Relaxed structures: Fm-3m GeTe(110) on Pmc21 ScAlN2(110) [wurtzite (10-10)]

4 cells of GeTe(110) on 3 of ScAlN2(110), with [1-10] along [1-11]; the film is strained by +1.7% and −1.2% in the plane and +0.2% along its normal. The learned potential PET-MAD placed the film on the substrate, for up to three pairs of terminations. DFT then relaxed up to 6 Å on each side of the interface, with the rest of the substrate held and the rest of the film rigid, and the same atoms of each slab alone.

The interface (42 Al, 44 Ge, 84 N, 42 Sc and 44 Te atoms), relaxed in r2SCAN+rVV10:
256
Lattice="4.9339 6.7844 0 -9.8678 6.7844 0 0 0 56" pbc="T T F"
Sc -2.418 4.677 6.881
Sc 2.516 4.677 6.881
Sc -2.418 11.462 6.881
N -0.53 1.122 6.998
N -5.371 4.73 7.04
N -0.437 4.73 7.04
N -5.464 7.907 6.998
N -0.53 7.907 6.998
N -5.371 11.514 7.04
Al -7.2 8.007 7.362
Al -2.266 8.007 7.362
Al 2.668 8.007 7.362
N -7.933 6.409 7.814
Al -4.899 6.357 7.847
N -2.999 6.409 7.814
Al 0.035 6.357 7.847
N 1.935 6.409 7.814
Al -4.899 13.141 7.847
Sc -0.011 2.88 7.871
Sc -4.944 9.665 7.871
Sc -0.011 9.665 7.871
N -2.77 2.896 7.975
N -7.704 9.681 7.975
N -2.77 9.681 7.975
Sc -7.413 6.293 9.841
Sc -2.479 6.293 9.841
Sc 2.455 6.294 9.841
N -5.261 6.376 9.809
N -0.327 6.376 9.809
N 4.607 6.376 9.809
N -0.497 2.753 9.899
Al -2.368 2.873 9.893
N -5.431 9.538 9.899
N -0.497 9.538 9.899
Al -7.302 9.657 9.893
Al -2.368 9.657 9.893
N -7.898 8.082 10.703
N -2.964 8.082 10.703
N 1.97 8.082 10.703
Al 0.078 1.21 10.773
Sc -4.944 4.517 10.816
Sc -0.01 4.517 10.816
Al -4.856 7.995 10.773
Al 0.078 7.995 10.773
Sc -4.944 11.301 10.816
N -2.776 4.477 10.86
N 2.157 4.477 10.86
N -2.776 11.261 10.86
N -0.308 1.225 12.677
Al -2.375 4.495 12.746
Al 2.559 4.495 12.746
Sc -7.404 7.968 12.701
N -5.242 8.01 12.677
Sc -2.47 7.968 12.701
N -0.308 8.01 12.677
Sc 2.464 7.968 12.701
Al -2.375 11.279 12.746
N -5.431 4.391 12.804
N -0.497 4.391 12.804
N -5.431 11.176 12.804
N -2.964 2.951 13.613
N 1.97 2.951 13.613
N -2.964 9.735 13.613
Al 0.092 2.847 13.672
N -7.709 6.117 13.74
N -2.775 6.117 13.74
N 2.159 6.117 13.74
Sc -4.937 6.158 13.717
Sc -0.003 6.158 13.717
Al -4.842 9.631 13.672
Al 0.092 9.631 13.672
Sc -4.937 12.943 13.717
Sc -2.47 2.81 15.597
N -0.308 2.852 15.574
Al -7.309 6.121 15.643
Al -2.375 6.121 15.643
Al 2.559 6.121 15.643
Sc -7.404 9.594 15.597
N -5.242 9.636 15.574
Sc -2.47 9.594 15.597
N -0.308 9.636 15.574
N -5.431 6.018 15.701
N -0.497 6.018 15.701
N -5.431 12.802 15.701
N -2.964 4.577 16.51
N 1.97 4.577 16.51
N -2.964 11.361 16.51
Sc -0.003 1 16.613
Al -4.842 4.473 16.568
Al 0.092 4.473 16.568
N -7.709 7.743 16.637
N -2.775 7.743 16.637
N 2.159 7.743 16.637
Sc -4.937 7.785 16.613
Sc -0.003 7.785 16.613
Al -4.842 11.258 16.568
Sc -2.47 4.436 18.494
Sc 2.464 4.436 18.494
N -5.242 4.478 18.47
N -0.308 4.478 18.47
Al -7.309 7.748 18.539
Al -2.375 7.748 18.539
Al 2.559 7.748 18.539
Sc -2.47 11.221 18.494
N -5.242 11.262 18.47
N -0.497 0.86 18.597
N -5.431 7.644 18.597
N -0.497 7.644 18.597
N -7.898 6.203 19.406
N -2.964 6.203 19.406
N 1.97 6.203 19.406
N -2.775 2.585 19.533
Sc -0.003 2.627 19.51
Al -4.842 6.1 19.464
Al 0.092 6.1 19.464
N -7.709 9.37 19.533
Sc -4.937 9.411 19.51
N -2.775 9.37 19.533
Sc -0.003 9.411 19.51
Al -4.842 12.884 19.464
N -0.35 6.115 21.344
Al -2.377 2.569 21.419
Sc -7.403 6.099 21.396
N -5.234 6.116 21.381
Sc -2.507 6.076 21.413
Sc 2.488 6.086 21.375
Al -7.315 9.384 21.434
Al -2.37 9.388 21.409
N -5.225 12.912 21.358
N -0.49 2.49 21.5
N -5.431 9.299 21.506
N -0.492 9.302 21.488
Al 0.079 7.725 22.311
N -7.88 7.846 22.343
N 1.962 7.822 22.316
N -2.969 7.873 22.296
Al 0.1 0.947 22.383
N -2.826 4.165 22.362
N 2.136 4.247 22.353
Sc -4.962 4.276 22.422
Sc 0.003 4.286 22.365
Al -4.84 7.746 22.362
N -2.748 11.002 22.397
Sc -4.929 11.093 22.384
Al -2.385 4.203 24.206
N -0.325 7.756 24.182
N -0.392 0.922 24.28
Al 2.489 4.236 24.255
N -5.157 7.746 24.322
Sc 2.386 7.655 24.317
Sc -2.54 7.841 24.29
N -5.496 11.061 24.333
Al -2.382 11.065 24.263
N -0.514 4.17 24.351
Sc -7.36 7.746 24.355
N -5.419 4.18 24.486
N -2.649 5.901 24.962
Al 0.148 2.587 25.091
N 1.951 2.72 25.119
N -7.885 5.841 25.097
Al -4.948 9.478 25.109
Al 0.098 9.323 25.167
N -2.983 2.7 25.253
N 2.023 5.815 25.26
Sc -0.382 5.986 25.335
N -3.089 9.64 25.276
Sc -4.642 5.89 25.439
Sc -4.992 12.74 25.467
Ge -1.858 2.754 26.853
Ge -7.019 5.808 26.87
Ge 1.89 5.194 27.063
Ge -2.819 10.157 27.13
Te -0.976 8.192 27.501
Te -5.582 10.407 27.666
Te -3.423 4.555 28.047
Te -8.707 7.407 28.002
Te 2.538 7.514 28.631
Ge 0.45 9.283 29.68
Te 0.236 4.082 30.085
Te -4.633 7.502 30.05
Ge -4.422 12.508 30.15
Ge -6.901 9.033 30.183
Te -2.163 10.937 30.183
Ge -2.003 5.691 30.3
Ge -5.671 5.81 32.058
Ge -3.303 9.127 32.065
Ge -0.717 2.497 32.196
Te -3.374 4.125 32.151
Ge 1.455 5.584 32.163
Te -8.348 7.484 32.151
Te -0.907 7.595 32.211
Te -5.983 10.824 32.214
Te 0.297 4.101 34.294
Ge -2.17 5.797 34.294
Te -4.637 7.493 34.294
Te 2.764 7.493 34.294
Ge -7.104 9.189 34.294
Ge 0.297 9.189 34.294
Te -2.17 10.885 34.294
Ge -4.637 12.581 34.294
Ge -0.936 2.405 36.401
Te -3.403 4.101 36.401
Ge -5.87 5.797 36.401
Ge 1.531 5.797 36.401
Te -8.337 7.493 36.401
Te -0.936 7.493 36.401
Ge -3.403 9.189 36.401
Te -5.87 10.885 36.401
Te 0.297 4.101 38.507
Ge -2.17 5.797 38.507
Te -4.637 7.493 38.507
Te 2.764 7.493 38.507
Ge -7.104 9.189 38.507
Ge 0.297 9.189 38.507
Te -2.17 10.885 38.507
Ge -4.637 12.581 38.507
Ge -0.936 2.405 40.613
Te -3.403 4.101 40.613
Ge -5.87 5.797 40.613
Ge 1.531 5.797 40.613
Te -8.337 7.493 40.613
Te -0.936 7.493 40.613
Ge -3.403 9.189 40.613
Te -5.87 10.885 40.613
Te 0.297 4.101 42.72
Ge -2.17 5.797 42.72
Te -4.637 7.493 42.72
Te 2.764 7.493 42.72
Ge -7.104 9.189 42.72
Ge 0.297 9.189 42.72
Te -2.17 10.885 42.72
Ge -4.637 12.581 42.72
Ge -1.115 2.506 44.675
Ge -6.049 5.898 44.675
Ge 1.352 5.898 44.675
Ge -3.582 9.29 44.675
Te -3.344 4.075 44.755
Te -8.278 7.467 44.755
Te -0.877 7.467 44.755
Te -5.811 10.859 44.755
Te 0.359 4.064 46.988
Te -4.575 7.456 46.988
Te 2.826 7.456 46.988
Te -2.108 10.848 46.988
Ge -2.231 5.845 47.211
Ge -7.165 9.237 47.211
Ge 0.236 9.237 47.211
Ge -4.697 12.629 47.211
Ge -1.085 2.501 48.828
Ge -6.019 5.894 48.828
Ge 1.382 5.894 48.828
Ge -3.552 9.286 48.828
Te -3.316 4.059 49.095
Te -8.249 7.452 49.095
Te -0.848 7.452 49.095
Te -5.782 10.844 49.095

The strained slab of Fm-3m GeTe(110) alone (44 Ge and 44 Te atoms), relaxed in r2SCAN+rVV10:
88
Lattice="4.9339 6.7844 0 -9.8678 6.7844 0 0 0 34.56" pbc="T T F"
Te -3.31 4.12 6.724
Te -8.243 7.512 6.724
Te -0.844 7.512 6.723
Te -5.778 10.905 6.723
Ge -1.111 2.574 6.961
Ge -6.044 5.967 6.961
Ge 1.355 5.967 6.961
Ge -3.578 9.359 6.961
Ge -2.223 5.896 8.617
Ge -7.157 9.289 8.616
Ge 0.243 9.288 8.617
Ge -4.69 12.681 8.617
Te 0.358 4.12 8.809
Te -4.576 7.512 8.81
Te 2.825 7.512 8.81
Te -2.11 10.904 8.809
Te -3.341 4.136 10.994
Te -8.275 7.529 10.994
Te -0.875 7.529 10.994
Te -5.808 10.921 10.993
Ge -1.128 2.565 11.104
Ge -6.062 5.957 11.104
Ge 1.338 5.958 11.104
Ge -3.596 9.35 11.104
Te 0.306 4.151 13.067
Ge -2.161 5.847 13.067
Te -4.628 7.543 13.067
Te 2.773 7.543 13.067
Ge -7.095 9.239 13.067
Ge 0.306 9.239 13.067
Te -2.161 10.935 13.067
Ge -4.628 12.632 13.067
Ge -0.928 2.455 15.174
Te -3.395 4.151 15.174
Ge -5.862 5.847 15.174
Ge 1.539 5.847 15.174
Te -8.329 7.543 15.174
Te -0.928 7.543 15.174
Ge -3.395 9.239 15.174
Te -5.862 10.935 15.174
Te 0.306 4.151 17.28
Ge -2.161 5.847 17.28
Te -4.628 7.543 17.28
Te 2.773 7.543 17.28
Ge -7.095 9.239 17.28
Ge 0.306 9.239 17.28
Te -2.161 10.935 17.28
Ge -4.628 12.632 17.28
Ge -0.928 2.455 19.387
Te -3.395 4.151 19.387
Ge -5.862 5.847 19.387
Ge 1.539 5.847 19.387
Te -8.329 7.543 19.387
Te -0.928 7.543 19.387
Ge -3.395 9.239 19.387
Te -5.862 10.935 19.387
Te 0.306 4.151 21.493
Ge -2.161 5.847 21.493
Te -4.628 7.543 21.493
Te 2.773 7.543 21.493
Ge -7.095 9.239 21.493
Ge 0.306 9.239 21.493
Te -2.161 10.935 21.493
Ge -4.628 12.632 21.493
Ge -1.107 2.556 23.448
Ge -6.041 5.948 23.448
Ge 1.36 5.948 23.448
Ge -3.574 9.341 23.448
Te -3.335 4.125 23.528
Te -8.269 7.517 23.528
Te -0.869 7.517 23.528
Te -5.802 10.909 23.528
Te 0.367 4.114 25.761
Te -4.566 7.506 25.761
Te 2.834 7.506 25.761
Te -2.099 10.898 25.761
Ge -2.222 5.895 25.984
Ge -7.156 9.287 25.984
Ge 0.245 9.287 25.984
Ge -4.689 12.679 25.984
Ge -1.076 2.552 27.602
Ge -6.01 5.944 27.602
Ge 1.39 5.944 27.602
Ge -3.543 9.336 27.602
Te -3.307 4.11 27.869
Te -8.241 7.502 27.869
Te -0.84 7.502 27.869
Te -5.774 10.894 27.869
